Relaxed structures from a DFT study of these cases:
- an O vacancy with added 2 Cl near the interface of amorphous SiO2 on amorphous InGaZnO4 (model 2)
- an O vacancy near the interface of amorphous SiO2 on amorphous InGaZnO4 (model 2)

They can include metastable forms and reference structures, such as a clean host or a free molecule. Learned potentials proposed many of the starting structures, and made any amorphous part.

A periodic cell (Cl2Ga20In20O149Si35Zn20), relaxed in r2SCAN:
246
Lattice="11 0 0 0 11 0 0 0 26.7144" pbc="T T T"
O 4.763 3.164 0.02
In 0.008 9.046 0.045
In 8.411 5.756 0.057
O 7.003 1.447 0.227
O 3.551 9.05 0.153
Zn 9.04 1.182 0.252
Zn 10.766 3.523 0.623
O 7.25 3.958 0.565
O 6.719 6.886 0.708
O 6.857 9.473 0.874
Zn 5.92 0.131 1.002
O 9.776 10.569 0.985
Ga 2.562 10.521 1.104
Zn 2.679 7.574 1.246
O 9.761 7.849 1.293
O 3.983 6.25 1.677
O 4.242 0.053 1.793
O 9.572 2.433 1.792
Zn 2.385 2.554 1.762
O 1.454 9.184 1.806
O 1.058 4.085 2.022
O 9.106 5.358 2.07
O 1.649 0.852 2.16
Zn 10.733 6.591 2.337
In 8.53 9.273 2.264
Zn 10.598 0.758 2.45
In 7.94 3.474 2.607
In 5.752 6.676 2.567
O 1.515 6.854 2.941
O 3.533 3.337 3.03
In 2.865 5.271 3.185
O 6.633 2.075 3.41
O 7.494 7.683 3.415
Ga 4.594 10.287 3.473
O 8.965 10.889 3.525
O 6.791 5.114 3.638
Ga 1.637 8.614 3.631
O 3.547 8.784 3.687
O 6.407 10.255 3.715
In 0.108 3.643 3.816
Ga 8.53 6.035 3.818
Zn 4.851 2.44 4.067
Zn 1.962 0.857 4.257
O 0.21 1.671 4.262
Ga 7.404 0.73 4.443
O 9.194 4.125 4.398
O 4.466 6.291 4.395
O 10.099 6.809 4.394
O 3.903 0.657 4.496
O 0.94 10.043 4.608
Zn 10.099 0.117 5.145
O 1.565 4.707 5.101
Zn 6.936 8.732 5.067
Ga 5.771 5.209 5.325
Ga 3.75 7.76 5.415
O 1.822 7.813 5.55
O 8.691 1.434 5.66
O 4.599 3.713 5.652
O 5.066 9.071 5.893
O 8.382 9.618 6.019
Ga 2.793 3.695 6.143
In 0.244 6.398 6.133
O 6.685 6.813 6.08
O 6.233 1.023 6.225
O 2.418 1.878 6.242
In 9.095 3.358 6.442
O 7.077 4.307 6.393
In 4.378 0.105 6.507
Ga 1.126 9.51 6.451
O 0.012 -0.001 6.916
O 9.564 5.421 7.047
O 4.044 6.718 6.991
Zn 6.188 2.774 7.236
O 2.733 9.954 7.221
Zn 7.933 0.51 7.288
Ga 0.94 1.507 7.326
Ga 7.782 5.902 7.29
O 10.973 3.075 7.416
Zn 5.616 7.845 7.441
O 10.891 8.368 7.444
Ga 9.071 8.885 7.52
O 2.731 4.191 7.947
O 8.069 2.395 8.136
O 1.119 6.21 8.226
O 8.14 7.524 8.35
Ga 3.035 6.13 8.366
O 4.492 0.699 8.58
Zn 0.716 4.327 8.688
O 8.431 10.216 8.705
Zn 3.416 2.533 8.86
O 5.442 8.917 8.943
O 1.783 1.38 8.971
O 5.427 3.143 8.982
O 7.274 5.296 9.015
In 3.524 9.837 9.161
Ga 0.665 7.871 9.275
O 2.678 7.871 9.53
Ga 8.667 2.796 9.81
O 4.225 5.808 9.778
Ga 5.733 4.728 9.873
Ga 8.709 6.204 9.889
Zn 9.942 10.609 9.895
O 10.011 1.549 10.005
O 0.635 9.652 10.021
In 7.107 9.01 10.122
O 10.127 7.401 10.232
In 5.373 1.41 10.412
Ga 0.772 1.862 10.389
O 9.409 4.448 10.402
O 1.123 3.662 10.639
O 3.742 2.64 10.881
O 7.445 2.137 11.1
O 3.489 10.685 11.073
Ga 3.683 7.098 11.157
O 7.805 7.213 11.195
Cl 1.275 6.188 11.322
O 6.161 10.642 11.274
O 8.795 9.892 11.397
Ga 2.835 4.008 11.612
O 6.281 4.738 11.629
O 5.311 7.91 11.709
In 1.613 10.134 11.82
O 0.784 1.05 11.998
Zn 10.582 4.279 11.958
O 3.764 5.532 12.299
In 9.45 8.133 12.27
In 7.74 0.451 12.396
O 2.826 8.384 12.439
In 4.603 9.691 12.565
Zn 6.981 3.36 12.723
In 6.492 6.465 12.737
O 2.278 3.665 13.332
O 0.257 9.054 13.33
O 6.202 1.736 13.422
Zn 1.45 7.349 13.379
O 10.286 3.14 13.587
Cl 10.385 6.186 13.608
In 1.11 1.962 13.834
O 7.916 7.623 13.832
O 8.015 4.412 13.939
O 2.005 10.892 13.955
O 8.321 10.723 14.151
In 3.437 5.123 14.305
O 5.207 10.498 14.288
O 5.27 6.315 14.523
Si 0.869 9.97 14.604
Si 5.452 1.024 14.693
Si 9.202 3.66 14.742
O 4.048 1.812 15.006
O 2.168 6.605 15.082
O 10.727 10.946 15.194
Si 8.08 7.766 15.448
Si 9.187 10.443 15.442
O 8.576 2.376 15.516
O 1.572 2.569 15.706
O 9.241 8.848 15.726
Si 5.265 7.309 15.833
O 4.009 8.327 15.757
O 1.414 8.99 15.755
O 9.965 4.479 15.956
O 6.599 8.174 15.99
O 6.293 1.199 16.071
Si 3.096 2.503 16.105
Si 2.497 7.853 16.096
O 3.79 4.079 16.213
O 8.46 6.482 16.325
Si 7.781 1.495 16.614
O 8.617 0.126 16.78
Si 9.406 5.456 17.126
O 4.982 6.295 17.071
Si 4.695 4.761 17.449
O 3.153 1.887 17.583
O 6.063 3.965 17.603
O 2.416 7.507 17.65
O 7.757 2.138 18.092
O 10.498 6.224 18.061
O 8.514 4.658 18.202
O 0.732 0.747 18.389
Si 7.345 3.622 18.548
Si 2.024 1.726 18.732
O 3.844 4.651 18.791
O 1.421 3.148 19.209
Si 2.509 7.871 19.222
O 9.896 9.729 19.261
O 2.942 9.398 19.498
Si 10.848 0.03 19.566
Si 10.784 6.502 19.653
O 1.075 7.46 19.817
O 2.921 1.039 19.893
O 3.618 6.978 19.955
O 7.04 3.708 20.114
Si 3.787 5.409 20.23
O 9.895 1.103 20.344
O 0.036 5.065 20.389
O 9.623 7.378 20.393
Si 2.558 10.599 20.526
Si 1.202 3.948 20.605
Si 9.274 8.952 20.592
O 0.96 10.548 20.655
O 2.554 4.743 21.019
O 5.157 5.293 21.023
O 7.682 9.039 20.953
Si 6.407 4.38 21.44
O 0.947 2.821 21.74
Si 9.393 0.553 21.798
O 9.816 9.937 21.826
O 7.773 0.515 21.916
O 3.209 10.534 21.97
O 7.433 5.332 22.206
Si 7.236 9.988 22.227
O 5.834 3.168 22.328
O 5.644 9.864 22.327
O 10.052 1.474 22.946
Si 4.393 10.582 23.043
Si 0.474 2.234 23.168
O 8.806 7.361 23.32
O 9.692 4.975 23.377
O 4.873 1.046 23.512
Si 8.302 5.816 23.481
Si 5.296 2.581 23.704
O 7.848 9.684 23.706
O 1.399 1.195 24.028
O 3.949 3.341 24.245
O 0.521 3.46 24.206
O 0.992 5.986 24.296
O 3.831 9.831 24.342
Si 8.887 8.612 24.353
Si 10.828 4.875 24.493
O 6.459 2.792 24.821
O 10.325 9.117 24.809
O 7.591 5.564 24.881
O 3.277 7.28 24.863
Si 2.079 6.348 25.437
O 5.617 8.354 25.44
Si 4.022 8.628 25.387
Si 1.214 1.257 25.657
Si 3.465 3.502 25.776
O 8.19 8.111 25.763
O 2.741 4.926 25.986
O 10.261 4.891 26.034
O 10.8 1.84 26.189
O 2.391 2.33 26.283
O 1.537 10.794 26.264
Si 6.373 2.895 26.439
Si 6.776 8.238 26.529
O 1.313 7.148 26.612

A periodic cell (Cl2Ga20In20O149Si35Zn20, charge +2), relaxed in r2SCAN:
246
Lattice="11 0 0 0 11 0 0 0 26.7144" pbc="T T T"
O 4.695 3.199 0.046
O 3.451 9.077 0.036
In 8.404 5.878 0.111
Zn 8.995 1.187 0.234
O 6.971 1.524 0.203
Zn 10.722 3.54 0.606
O 7.184 4.031 0.598
O 6.622 6.945 0.711
Zn 5.847 0.195 0.863
O 6.74 9.509 0.872
O 9.715 10.543 0.946
Ga 2.517 10.502 1.061
Zn 2.672 7.568 1.182
O 9.695 7.787 1.217
O 4.211 0.031 1.736
Zn 2.353 2.525 1.744
O 3.938 6.249 1.711
O 9.569 2.425 1.829
O 1.458 9.147 1.805
O 1.037 4.07 2.012
O 9.091 5.353 2.092
O 1.61 0.818 2.151
In 8.461 9.235 2.185
Zn 10.722 6.605 2.311
Zn 10.57 0.7 2.41
In 7.906 3.478 2.564
In 5.717 6.665 2.586
O 1.479 6.826 2.976
O 3.467 3.28 3.073
In 2.817 5.229 3.164
O 6.636 2.035 3.362
O 7.474 7.661 3.415
Ga 4.6 10.254 3.39
O 8.975 10.795 3.495
Ga 1.705 8.586 3.611
O 6.781 5.099 3.671
O 3.611 8.73 3.694
In 0.055 3.553 3.756
Ga 8.517 6.027 3.814
O 6.392 10.197 3.754
Zn 4.856 2.387 4.01
Zn 1.957 0.813 4.209
Ga 7.425 0.669 4.334
O 0.191 1.604 4.278
O 3.902 0.602 4.445
O 9.171 4.106 4.39
O 10.074 6.815 4.395
O 4.474 6.234 4.459
O 0.983 9.988 4.619
Zn 10.109 0.048 5.119
O 1.568 4.629 5.067
Zn 6.946 8.695 5.082
Ga 5.792 5.166 5.351
Ga 3.793 7.689 5.474
O 8.648 1.339 5.597
O 4.659 3.622 5.629
O 1.897 7.768 5.557
In 0.339 6.343 5.983
O 5.08 8.993 5.984
Ga 2.825 3.592 6.065
O 8.387 9.569 6.056
O 6.186 0.995 6.248
O 2.425 1.774 6.228
O 6.769 6.815 6.155
In 8.994 3.26 6.338
In 4.346 0.046 6.447
Ga 1.173 9.472 6.444
O 7.072 4.31 6.492
O 0.014 10.935 6.92
O 9.61 5.393 7.037
O 4.095 6.629 7.125
Zn 7.87 0.441 7.221
Zn 6.106 2.732 7.204
Ga 0.9 1.499 7.28
O 10.878 3.015 7.263
Ga 7.845 5.897 7.346
O 2.761 9.859 7.273
O 10.976 8.298 7.426
Zn 5.654 7.774 7.498
Ga 9.208 8.926 7.516
O 2.872 4.018 7.86
O 8.076 2.325 8.114
O 1.165 6.073 8.106
Zn 10.91 4.569 8.38
Ga 3.032 5.817 8.354
O 8.422 7.558 8.518
O 4.488 0.58 8.555
O 8.545 10.269 8.687
Zn 3.399 2.358 8.775
O 1.666 1.437 8.957
O 5.415 3.082 9.007
O 7.225 5.512 9.088
O 5.573 8.761 9.071
In 3.648 9.642 9.135
Ga 0.772 7.746 9.168
O 2.712 7.629 9.602
Ga 8.653 2.728 9.787
Zn 10.098 10.702 9.82
Ga 5.831 4.648 9.865
O 0.647 9.512 9.932
O 9.56 4.436 9.975
O 4.039 5.382 10.036
Ga 8.81 6.294 9.954
In 7.332 9.048 10.109
In 5.443 1.248 10.31
O 10.08 1.629 10.258
O 10.632 6.822 10.305
Ga 0.875 2.093 10.445
O 1.431 3.829 10.84
O 3.675 2.311 10.927
O 7.329 2.103 10.994
O 3.611 10.505 11.037
Zn 0.118 5.142 11.185
Ga 3.63 7.031 11.216
O 8.962 9.976 11.331
O 6.283 10.534 11.339
Ga 3.276 4.12 11.351
O 8.111 7.325 11.392
O 6.294 4.777 11.619
In 1.646 10.037 11.688
O 5.321 7.611 11.807
O 1.243 1.09 11.913
O 2.77 5.73 12.325
In 7.866 0.541 12.371
O 2.786 8.337 12.375
In 4.708 9.485 12.522
Cl 9.783 2.458 12.782
In 9.366 8.551 12.779
Zn 6.314 3.361 12.901
In 6.799 6.373 12.876
O 4.218 3.585 13.005
In 2.798 1.786 13.086
Cl 10.652 5.943 13.269
O 0.371 9.048 13.334
Zn 1.573 7.212 13.391
O 6.414 1.589 13.65
O 2.301 10.753 13.829
O 7.715 4.583 13.899
O 8.639 10.428 13.963
O 8.207 7.487 14.173
O 5.313 10.309 14.243
In 3.517 5.09 14.274
O 9.868 2.938 14.366
O 5.282 6.387 14.452
Si 1.083 9.997 14.556
O 2.2 3.195 14.651
Si 5.556 0.772 14.8
O 4.096 1.551 15.015
Si 8.668 3.923 15.017
O 2.236 6.528 15.157
O 10.937 10.939 15.159
Si 9.383 10.555 15.405
O 1.515 8.968 15.712
Si 3.158 2.644 15.831
Si 5.305 7.299 15.828
Si 8.12 7.896 15.77
O 4.033 8.28 15.848
O 7.711 2.975 15.902
O 9.63 4.777 16.01
O 6.565 8.278 15.972
O 9.205 9.064 16.032
O 4.118 3.959 16.191
Si 2.526 7.8 16.163
O 6.249 0.856 16.258
O 8.842 0.646 16.427
Si 7.602 1.602 16.751
O 8.344 6.749 16.863
O 5.188 6.209 17.025
O 2.421 2.053 17.09
Si 9.288 5.556 17.404
Si 4.779 4.735 17.513
O 2.392 7.511 17.722
O 6.016 3.911 18.053
O 0.419 0.808 18.296
O 7.651 1.986 18.311
O 10.502 6.191 18.251
O 8.524 4.544 18.381
Si 1.713 1.789 18.521
O 3.636 4.768 18.625
Si 7.383 3.502 18.824
O 1.236 3.177 19.192
Si 2.512 7.884 19.3
O 9.791 9.743 19.299
O 2.832 1.045 19.429
O 2.974 9.405 19.549
Si 10.712 0.07 19.567
Si 10.805 6.535 19.829
O 1.076 7.521 19.92
O 3.6 6.958 20.031
Si 3.76 5.365 20.145
O 9.794 1.141 20.376
O 7.273 3.554 20.412
Si 2.543 10.741 20.363
O 9.621 7.408 20.522
O 0.947 10.663 20.547
Si 1.183 3.925 20.639
O 0.073 5.112 20.576
O 5.223 5.136 20.718
Si 9.224 8.976 20.66
O 2.607 4.625 20.983
O 7.631 9.057 20.993
Si 6.359 4.318 21.505
O 0.947 2.771 21.748
Si 9.314 0.591 21.834
O 3.235 10.935 21.792
O 7.696 0.545 21.935
O 9.787 9.988 21.856
Si 7.141 10.025 22.229
O 5.624 3.16 22.341
O 5.546 9.92 22.267
O 7.196 5.364 22.367
O 9.986 1.507 22.974
Si 4.299 10.659 22.968
Si 0.421 2.241 23.177
O 8.679 7.382 23.349
O 9.548 4.988 23.416
Si 8.17 5.847 23.561
O 4.845 1.013 23.67
O 7.745 9.724 23.711
Si 5.19 2.583 23.753
O 1.344 1.212 24.049
O 3.644 9.75 24.127
O 0.436 3.485 24.191
O 3.829 3.32 24.278
O 0.891 6 24.285
Si 8.783 8.65 24.353
Si 10.724 4.887 24.491
O 6.375 2.899 24.824
O 3.213 7.24 24.829
O 10.239 9.131 24.783
O 7.515 5.633 24.993
Si 3.917 8.64 25.265
Si 1.997 6.34 25.411
O 5.524 8.429 25.381
Si 1.142 1.263 25.667
Si 3.381 3.511 25.807
O 8.092 8.194 25.782
O 2.638 4.927 26.006
O 10.2 4.91 26.05
O 10.731 1.856 26.194
O 2.324 2.321 26.325
O 1.44 10.792 26.266
Si 6.317 2.983 26.442
Si 6.652 8.283 26.503
O 1.26 7.161 26.598
In 10.962 9.031 26.705

A periodic cell (Cl2Ga20In20O149Si35Zn20), relaxed in r2SCAN:
246
Lattice="11 0 0 0 11 0 0 0 26.7144" pbc="T T T"
O 4.765 3.167 0.032
In 0.02 9.031 0.024
In 8.457 5.848 0.111
O 3.525 9.05 0.097
Zn 9.048 1.171 0.232
O 7.029 1.496 0.203
Zn 10.763 3.522 0.611
O 7.239 4.017 0.597
O 6.694 6.934 0.723
O 6.832 9.511 0.877
Zn 5.934 0.199 0.975
O 9.777 10.543 0.957
Ga 2.571 10.509 1.079
Zn 2.701 7.568 1.226
O 9.752 7.796 1.246
Zn 2.376 2.543 1.743
O 4 6.25 1.692
O 4.261 0.026 1.759
O 9.578 2.421 1.779
O 1.474 9.169 1.798
O 1.062 4.081 2.004
O 1.665 0.832 2.136
O 9.136 5.353 2.086
In 8.522 9.241 2.228
Zn 10.763 6.584 2.325
Zn 10.606 0.73 2.416
In 7.948 3.466 2.583
In 5.764 6.676 2.591
O 1.533 6.848 2.933
O 3.533 3.312 3.012
In 2.876 5.254 3.166
O 6.651 2.015 3.315
O 7.522 7.659 3.431
Ga 4.621 10.249 3.425
O 8.982 10.827 3.494
Ga 1.693 8.604 3.621
O 6.813 5.104 3.654
O 3.6 8.741 3.682
O 6.424 10.189 3.722
In 0.12 3.613 3.794
Ga 8.557 6.022 3.822
Zn 4.88 2.393 3.994
Zn 1.983 0.847 4.231
O 0.202 1.637 4.198
Ga 7.413 0.684 4.381
O 9.206 4.126 4.374
O 4.497 6.272 4.44
O 10.127 6.796 4.402
O 3.94 0.613 4.454
O 0.988 10.028 4.595
O 1.609 4.695 5.017
Zn 10.123 0.093 5.101
Zn 6.961 8.7 5.099
Ga 5.81 5.192 5.337
Ga 3.775 7.723 5.465
O 1.865 7.81 5.537
O 8.693 1.4 5.569
O 4.677 3.655 5.566
O 5.09 9.022 5.943
Ga 2.845 3.642 6.018
O 8.42 9.583 6.03
O 2.4 1.84 6.111
In 0.321 6.385 6.074
O 6.25 0.996 6.153
O 6.736 6.829 6.163
In 9.053 3.319 6.352
O 7.107 4.338 6.437
Ga 1.166 9.53 6.444
In 4.403 0.067 6.465
O 0.034 0.01 6.867
O 9.585 5.427 7.098
O 4.038 6.69 7.087
Zn 7.942 0.499 7.224
Zn 6.19 2.736 7.166
O 10.974 3.133 7.19
O 2.772 9.91 7.237
Ga 0.925 1.563 7.25
Ga 7.79 5.899 7.384
Zn 5.601 7.793 7.498
O 10.961 8.386 7.471
Ga 9.169 8.948 7.538
O 2.876 4.106 7.778
O 8.095 2.364 8.04
O 1.145 6.156 8.118
Ga 3 5.881 8.342
O 4.574 0.639 8.528
Zn 10.979 4.582 8.491
O 8.333 7.575 8.493
Zn 3.488 2.486 8.693
O 8.483 10.28 8.683
O 1.797 1.458 8.854
O 5.493 3.161 8.885
O 7.086 5.554 9.118
O 5.446 8.768 9.062
In 3.576 9.811 9.159
Ga 0.701 7.87 9.252
O 2.619 7.811 9.592
Ga 8.662 2.705 9.746
O 10.164 1.635 9.801
Ga 5.689 4.642 9.927
Ga 8.697 6.288 9.95
O 9.45 4.458 10.001
O 3.947 5.523 10.018
Zn 9.954 10.716 9.964
In 7.217 9.027 10.059
O 0.56 9.612 10.078
Ga 0.872 2.157 10.252
O 10.508 6.872 10.267
In 5.354 1.412 10.424
O 1.213 4.011 10.428
O 3.742 2.687 10.64
O 7.343 2.173 10.928
O 3.515 10.715 11.022
Zn 10.954 5.195 11.235
Ga 3.458 7.195 11.185
O 6.15 10.548 11.224
Ga 2.941 4.199 11.276
O 8.781 9.794 11.329
O 7.907 7.234 11.375
O 6.082 4.667 11.749
O 1.281 1.396 11.811
O 5.134 7.73 11.825
In 1.552 10.359 11.804
O 2.515 5.963 12.209
O 2.662 8.616 12.41
In 7.621 0.299 12.477
In 4.582 9.653 12.497
Zn 7.202 3.286 12.662
Cl 9.61 1.446 12.758
In 6.476 6.39 12.792
In 9.172 8.387 12.813
O 2.958 3.562 12.995
O 6.064 1.718 13.174
Cl 10.514 6.141 13.226
Zn 1.423 7.463 13.339
O 0.14 9.111 13.431
In 1.496 2.251 13.729
O 8.281 4.197 13.919
O 1.657 0.141 14.012
O 10.851 3.354 14.092
O 7.939 7.163 14.139
O 8.225 9.997 14.079
O 5.271 10.487 14.188
In 3.079 5.155 14.26
O 4.989 6.233 14.41
Si 5.381 1.058 14.51
Si 0.66 10.088 14.691
O 3.909 1.653 14.901
Si 9.485 3.654 14.878
O 1.966 6.731 15.118
O 10.408 10.766 15.414
O 2.277 3.622 15.477
Si 8.921 10.148 15.55
O 3.909 8.31 15.74
O 6.316 1.454 15.761
O 8.825 2.421 15.768
Si 5.039 7.162 15.779
Si 7.935 7.456 15.758
O 1.416 9.184 15.784
O 10.031 4.714 16.029
O 6.415 7.925 16.038
Si 3.39 2.643 16.083
Si 2.375 7.952 16.131
O 9.031 8.606 16.051
O 4.671 3.532 16.503
Si 7.714 1.568 16.555
O 8.193 0.025 16.673
O 8.236 6.294 16.814
O 4.667 6.128 16.961
O 2.669 1.781 17.22
Si 9.472 5.39 17.363
Si 4.94 4.675 17.598
O 2.305 7.661 17.701
O 7.452 2.143 18.048
O 6.441 4.581 18.107
O 10.508 6.294 18.233
O 0.533 0.727 18.359
O 8.961 4.278 18.42
Si 1.848 1.691 18.59
Si 7.548 3.595 18.75
O 3.899 4.432 18.795
O 1.35 3.113 19.185
Si 2.545 7.836 19.287
O 9.852 9.682 19.338
Si 10.784 0.001 19.603
O 2.889 0.981 19.613
O 3.047 9.317 19.688
Si 10.841 6.509 19.816
O 3.664 6.825 19.835
O 1.149 7.44 19.981
Si 3.839 5.267 20.186
O 7.305 3.544 20.337
O 9.844 1.082 20.383
O 0.09 5.05 20.504
Si 2.581 10.651 20.48
Si 1.222 3.888 20.609
O 9.682 7.368 20.577
O 0.98 10.568 20.623
Si 9.272 8.929 20.697
O 5.238 5.162 20.936
O 2.611 4.631 21.007
O 7.677 9.016 21.028
Si 6.453 4.279 21.5
O 0.97 2.743 21.731
Si 9.36 0.557 21.847
O 9.819 9.953 21.896
O 3.248 10.854 21.917
O 7.74 0.513 21.952
O 5.785 3.077 22.341
O 7.348 5.299 22.34
O 5.598 9.888 22.316
Si 7.194 9.993 22.26
O 10.026 1.491 22.979
Si 4.365 10.628 23.042
Si 0.469 2.221 23.17
O 9.666 4.997 23.405
O 8.747 7.372 23.352
Si 8.272 5.823 23.55
O 4.924 0.994 23.706
O 7.803 9.703 23.743
Si 5.296 2.559 23.757
O 1.391 1.185 24.032
O 0.515 3.465 24.184
O 3.722 9.748 24.222
O 3.935 3.32 24.26
O 0.995 5.979 24.291
Si 8.854 8.63 24.37
Si 10.822 4.875 24.496
O 6.472 2.882 24.832
O 10.307 9.114 24.802
O 3.303 7.225 24.865
O 7.606 5.598 24.973
Si 3.997 8.619 25.333
Si 2.082 6.324 25.435
O 5.603 8.413 25.413
Si 1.209 1.245 25.656
Si 3.461 3.487 25.79
O 8.168 8.155 25.791
O 2.723 4.903 26.005
O 10.275 4.899 26.043
O 10.799 1.837 26.181
O 2.394 2.306 26.289
O 1.521 10.778 26.254
Si 6.387 2.955 26.45
Si 6.738 8.277 26.529
O 1.323 7.143 26.603

A periodic cell (Cl2Ga20In20O149Si35Zn20), relaxed in r2SCAN:
246
Lattice="11 0 0 0 11 0 0 0 26.7144" pbc="T T T"
O 4.771 3.151 0.008
In 0.008 9.032 0.048
In 8.422 5.802 0.093
O 3.52 9.054 0.129
Zn 9.036 1.162 0.242
O 7.012 1.464 0.192
Zn 10.74 3.514 0.611
O 7.243 3.985 0.584
O 6.703 6.918 0.736
O 6.85 9.5 0.893
Zn 5.93 0.18 1.017
O 9.771 10.547 0.976
Ga 2.557 10.521 1.102
Zn 2.676 7.58 1.26
O 9.753 7.814 1.287
Zn 2.348 2.568 1.731
O 3.99 6.277 1.718
O 4.249 0.024 1.788
O 9.553 2.418 1.778
O 1.456 9.184 1.819
O 1.034 4.099 1.986
O 1.648 0.853 2.146
O 9.108 5.359 2.091
Zn 10.743 6.573 2.349
In 8.523 9.24 2.27
Zn 10.59 0.745 2.436
In 7.932 3.466 2.603
In 5.757 6.69 2.611
O 3.533 3.345 2.957
O 1.513 6.861 2.958
In 2.881 5.279 3.21
O 6.626 2.016 3.327
O 7.5 7.664 3.473
Ga 4.588 10.263 3.468
O 8.97 10.841 3.516
O 6.789 5.111 3.657
Ga 1.641 8.618 3.653
O 3.542 8.773 3.735
O 6.395 10.192 3.74
In 0.117 3.648 3.788
Ga 8.535 6.015 3.845
Zn 4.844 2.42 3.982
O 0.198 1.672 4.222
Zn 1.962 0.858 4.251
Ga 7.391 0.685 4.395
O 9.203 4.12 4.378
O 10.097 6.784 4.449
O 3.912 0.642 4.479
O 4.482 6.318 4.466
O 0.947 10.05 4.627
O 1.578 4.71 5.022
Zn 10.119 0.131 5.131
Zn 6.902 8.695 5.138
Ga 5.789 5.207 5.361
O 4.598 3.715 5.516
Ga 3.723 7.749 5.495
O 8.668 1.401 5.588
O 1.802 7.83 5.585
Ga 2.802 3.673 6.044
O 5.046 9.041 5.984
O 8.368 9.576 6.05
O 6.216 0.992 6.167
O 2.413 1.852 6.165
In 0.242 6.433 6.185
O 7.155 4.327 6.349
O 6.664 6.798 6.253
In 9.085 3.323 6.368
In 4.362 0.111 6.513
Ga 1.124 9.547 6.489
O 0.03 0.049 6.91
Zn 6.19 2.747 7.122
O 3.93 6.733 7.123
Zn 7.906 0.487 7.232
O 9.588 5.413 7.205
Ga 0.952 1.576 7.312
O 10.937 3.107 7.329
O 2.733 9.975 7.281
Ga 7.741 5.822 7.451
Zn 5.527 7.787 7.541
O 10.893 8.404 7.496
Ga 9.081 8.897 7.557
O 2.531 4.135 7.794
O 8.036 2.377 8.013
O 1.097 6.263 8.308
O 5.168 3.692 8.365
Ga 2.962 5.845 8.364
O 8.233 7.531 8.512
O 4.579 0.706 8.632
Zn 0.148 4.549 8.64
Zn 3.537 2.603 8.671
O 8.405 10.253 8.691
O 1.858 1.508 8.928
O 5.376 8.783 9.098
O 7.258 5.302 9.202
In 3.538 9.873 9.211
Ga 0.642 7.925 9.356
Ga 8.579 2.802 9.699
O 10.059 1.671 9.785
O 2.555 8.029 9.77
Ga 5.807 4.248 9.991
O 3.761 5.608 10.045
Ga 8.763 6.238 9.991
O 0.506 9.737 10.049
Zn 9.849 10.75 9.951
In 7.173 8.966 10.065
O 9.52 4.42 10.245
Ga 0.79 2.105 10.254
O 10.349 7.184 10.46
O 6.931 2.65 10.581
O 4.082 2.997 10.576
O 1.149 3.929 10.636
In 5.178 1.267 10.672
O 3.512 10.82 11.149
Ga 3.524 7.178 11.167
Ga 2.938 4.289 11.298
O 7.847 7.215 11.326
O 8.733 9.808 11.342
O 6.123 10.483 11.287
O 1.008 1.288 11.842
O 5.935 4.751 11.828
In 1.513 10.28 11.795
Zn 10.615 4.307 11.886
O 5.158 7.782 11.872
O 2.728 5.961 12.38
Cl 9.067 1.701 12.494
In 9.414 8.22 12.478
O 2.701 8.64 12.497
Zn 7.065 3.338 12.621
In 4.541 9.63 12.614
In 7.493 10.989 12.716
In 6.519 6.432 12.801
O 2.976 3.459 12.97
O 5.926 1.774 13.058
Cl 10.681 6.194 13.286
O 0.221 9.156 13.345
Zn 1.618 7.36 13.406
In 1.449 2.193 13.66
O 10.714 3.421 13.698
O 8.21 4.273 13.894
O 1.783 0.127 14.036
O 8.087 7.194 14.035
O 8.474 9.886 14.081
O 5.551 10.549 14.154
In 3.274 5.008 14.292
Si 5.449 1.142 14.49
O 5.124 6.203 14.477
Si 0.776 10.038 14.644
Si 9.456 3.702 14.751
O 3.98 1.58 15.004
O 2.172 6.577 15.195
O 2.028 3.333 15.368
O 10.572 10.738 15.441
Si 9.099 10.077 15.549
O 8.985 2.375 15.614
Si 8.07 7.468 15.641
O 6.459 1.629 15.652
O 4.027 8.33 15.691
O 1.5 9.037 15.672
Si 5.195 7.212 15.773
O 10.11 4.653 15.936
O 6.566 8.014 15.92
Si 3.281 2.607 16.044
Si 2.517 7.883 16.111
O 9.189 8.553 16.092
O 4.341 3.865 16.221
Si 7.869 1.56 16.45
O 8.261 0.001 16.552
O 8.282 6.242 16.663
O 4.915 6.278 17.062
Si 9.513 5.369 17.258
O 2.844 1.836 17.358
Si 4.918 4.732 17.488
O 2.449 7.674 17.687
O 6.384 4.265 17.863
O 7.682 2.051 17.98
O 10.544 6.26 18.151
O 8.937 4.307 18.328
O 0.611 0.731 18.365
Si 7.58 3.517 18.649
Si 1.908 1.704 18.654
O 3.896 4.505 18.702
O 1.364 3.125 19.193
Si 2.595 7.857 19.281
O 9.869 9.705 19.301
Si 10.82 0.004 19.592
O 2.912 1.006 19.713
Si 10.862 6.519 19.737
O 3.084 9.339 19.686
O 3.684 6.846 19.883
O 1.159 7.469 19.889
Si 3.871 5.275 20.14
O 7.305 3.516 20.232
O 9.885 1.089 20.37
O 0.131 5.083 20.466
O 9.694 7.375 20.489
Si 2.598 10.64 20.52
Si 1.247 3.911 20.612
O 0.996 10.542 20.62
Si 9.285 8.935 20.653
O 5.296 5.136 20.829
O 2.664 4.617 20.974
O 7.693 9.014 21.001
Si 6.496 4.256 21.432
O 0.978 2.783 21.742
Si 9.383 0.553 21.828
O 7.764 0.504 21.929
O 9.837 9.946 21.861
O 3.241 10.795 21.966
Si 7.217 9.983 22.247
O 5.817 3.09 22.311
O 7.404 5.272 22.264
O 5.62 9.879 22.315
O 10.04 1.492 22.96
Si 4.395 10.617 23.062
Si 0.476 2.231 23.175
O 8.752 7.36 23.33
O 9.688 4.991 23.389
Si 8.284 5.805 23.514
O 4.952 1.007 23.665
Si 5.32 2.571 23.732
O 7.829 9.691 23.727
O 1.39 1.185 24.03
O 3.955 3.324 24.238
O 0.52 3.467 24.198
O 0.998 5.983 24.304
O 3.768 9.773 24.271
Si 8.862 8.605 24.368
Si 10.826 4.879 24.501
O 6.491 2.871 24.815
O 10.312 9.086 24.811
O 7.596 5.575 24.926
O 3.295 7.247 24.875
Si 2.086 6.331 25.449
O 5.606 8.398 25.445
Si 4.003 8.624 25.371
Si 1.207 1.245 25.658
Si 3.469 3.485 25.77
O 8.168 8.126 25.784
O 2.744 4.907 25.991
O 10.256 4.897 26.038
O 10.792 1.833 26.179
O 2.393 2.313 26.271
O 1.522 10.782 26.262
Si 6.388 2.926 26.436
Si 6.752 8.265 26.549
O 1.32 7.138 26.621
